Relaxed crystal structures

Mg2MoO4 (Cmmm), relaxed in r2SCAN+U:
{"group": "Cmmm", "cell": {"a": 5.897, "b": 8.926, "c": 3.012}, "sites": [["Mo", "2a", 0, 0, 0], ["Mg", "4f", 0.25, 0.25, 0.5], ["O", "4h", 0.2253, 0, 0.5], ["O", "4i", 0, 0.2341, 0]]}

CaMoO3 (P-1), relaxed in r2SCAN+U:
{"group": "P-1", "cell": {"a": 5.43, "b": 5.454, "c": 5.851, "alpha": 92.05, "beta": 115.99, "gamma": 118.26}, "sites": [["Ca", "2i", 0.2243, 0.3579, 0.0897], ["Mo", "2i", 0.1908, 0.8351, 0.5324], ["O", "2i", 0.0131, 0.959, 0.7198], ["O", "2i", 0.2671, 0.5652, 0.7238], ["O", "2i", 0.3195, 0.7957, 0.2693]]}

NaMoO3 (P-1), relaxed in r2SCAN+U:
{"group": "P-1", "cell": {"a": 5.203, "b": 5.309, "c": 5.916, "alpha": 63.69, "beta": 89.92, "gamma": 63.71}, "sites": [["Na", "2i", 0.1503, 0.2161, 0.4193], ["Mo", "2i", 0.3542, 0.7887, 0.0424], ["O", "2i", 0.0706, 0.747, 0.2045], ["O", "2i", 0.31, 0.6379, 0.7903], ["O", "2i", 0.4968, 0.9609, 0.223]]}

Ca2MoO4 (C2/m), relaxed in r2SCAN+U:
{"group": "C2/m", "cell": {"a": 6.822, "b": 9.215, "c": 3.273, "beta": 90.12}, "sites": [["Ca", "4e", 0.25, 0.25, 0], ["Mo", "2c", 0, 0, 0.5], ["O", "4h", 0, 0.2202, 0.5], ["O", "4i", 0.1895, 0, 0.9796]]}

Ca3MoO5 (P1), relaxed in r2SCAN+U:
{"group": "P1", "cell": {"a": 3.29, "b": 5.902, "c": 7.075, "alpha": 97.13, "beta": 103.29, "gamma": 105.68}, "sites": [["Ca", "1a", 0, 0, 0], ["Ca", "1a", 0.2021, 0.8168, 0.5651], ["Ca", "1a", 0.6355, 0.4384, 0.8324], ["Mo", "1a", 0.8117, 0.2561, 0.3953], ["O", "1a", 0.1614, 0.0333, 0.33], ["O", "1a", 0.3017, 0.7296, 0.8711], ["O", "1a", 0.5097, 0.4937, 0.4911], ["O", "1a", 0.7021, 0.2853, 0.1191], ["O", "1a", 0.9092, 0.1408, 0.6753]]}

NaMo2O4 (P2/m), relaxed in r2SCAN+U:
{"group": "P2/m", "cell": {"a": 5.492, "b": 3.089, "c": 5.952, "beta": 110.66}, "sites": [["Mo", "1a", 0, 0, 0], ["Mo", "1e", 0.5, 0.5, 0], ["Na", "1f", 0, 0.5, 0.5], ["O", "2m", 0.7559, 0, 0.2008], ["O", "2n", 0.2242, 0.5, 0.1847]]}

Ca2MoO4 (C2/m), relaxed in r2SCAN:
{"group": "C2/m", "cell": {"a": 6.815, "b": 9.188, "c": 3.268, "beta": 90.06}, "sites": [["Ca", "4e", 0.25, 0.25, 0], ["Mo", "2c", 0, 0, 0.5], ["O", "4h", 0, 0.2206, 0.5], ["O", "4i", 0.1878, 0, 0.9824]]}
